Relaxed crystal structures

Ca2NdMn6Si6 (I4/mmm), relaxed in r2SCAN:
{"group": "I4/mmm", "cell": {"a": 4.11, "c": 31.313}, "sites": [["Ca", "4e", 0, 0, 0.3332], ["Nd", "2a", 0, 0, 0], ["Mn", "4d", 0, 0.5, 0.25], ["Mn", "8g", 0, 0.5, 0.0833], ["Si", "4e", 0, 0, 0.1279], ["Si", "4e", 0, 0, 0.2054], ["Si", "4e", 0, 0, 0.4609]]}

Mn2Pt8Si3 (I4/mmm), relaxed in r2SCAN:
{"group": "I4/mmm", "cell": {"a": 3.964, "c": 25.21}, "sites": [["Mn", "4e", 0, 0, 0.2479], ["Pt", "8g", 0, 0.5, 0.0577], ["Pt", "8g", 0, 0.5, 0.1741], ["Si", "2a", 0, 0, 0], ["Si", "4e", 0, 0, 0.3831]]}

Sr3Mn4Si2As2 (I4/mmm), relaxed in r2SCAN:
{"group": "I4/mmm", "cell": {"a": 4.226, "c": 27.999}, "sites": [["Sr", "2a", 0, 0, 0], ["Sr", "4e", 0, 0, 0.2969], ["Mn", "8g", 0, 0.5, 0.1129], ["Si", "4e", 0, 0, 0.1658], ["As", "4e", 0, 0, 0.4384]]}

BaLa2Mn4Si4 (I4/mmm), relaxed in r2SCAN:
{"group": "I4/mmm", "cell": {"a": 4.236, "c": 26.954}, "sites": [["Ba", "2a", 0, 0, 0], ["La", "4e", 0, 0, 0.2976], ["Mn", "8g", 0, 0.5, 0.111], ["Si", "4e", 0, 0, 0.166], ["Si", "4e", 0, 0, 0.4376]]}

YMn2Ir4Si2 (I4/mmm), relaxed in r2SCAN:
{"group": "I4/mmm", "cell": {"a": 4.089, "c": 16.563}, "sites": [["Y", "2a", 0, 0, 0], ["Mn", "4e", 0, 0, 0.2453], ["Ir", "8g", 0, 0.5, 0.1446], ["Si", "4e", 0, 0, 0.426]]}

ScMn2Ni4Si2 (I4/mmm), relaxed in r2SCAN:
{"group": "I4/mmm", "cell": {"a": 3.729, "c": 16.699}, "sites": [["Sc", "2a", 0, 0, 0], ["Mn", "4e", 0, 0, 0.2499], ["Ni", "8g", 0, 0.5, 0.1447], ["Si", "4e", 0, 0, 0.4307]]}

LiMn2Ir4Si2 (I4/mmm), relaxed in r2SCAN:
{"group": "I4/mmm", "cell": {"a": 3.99, "c": 16.813}, "sites": [["Li", "2a", 0, 0, 0], ["Mn", "4e", 0, 0, 0.2427], ["Ir", "8g", 0, 0.5, 0.144], ["Si", "4e", 0, 0, 0.4299]]}

YMn2Ru4Si2 (I4/mmm), relaxed in r2SCAN:
{"group": "I4/mmm", "cell": {"a": 4.061, "c": 16.328}, "sites": [["Y", "2a", 0, 0, 0], ["Mn", "4e", 0, 0, 0.246], ["Ru", "8g", 0, 0.5, 0.1527], ["Si", "4e", 0, 0, 0.4244]]}
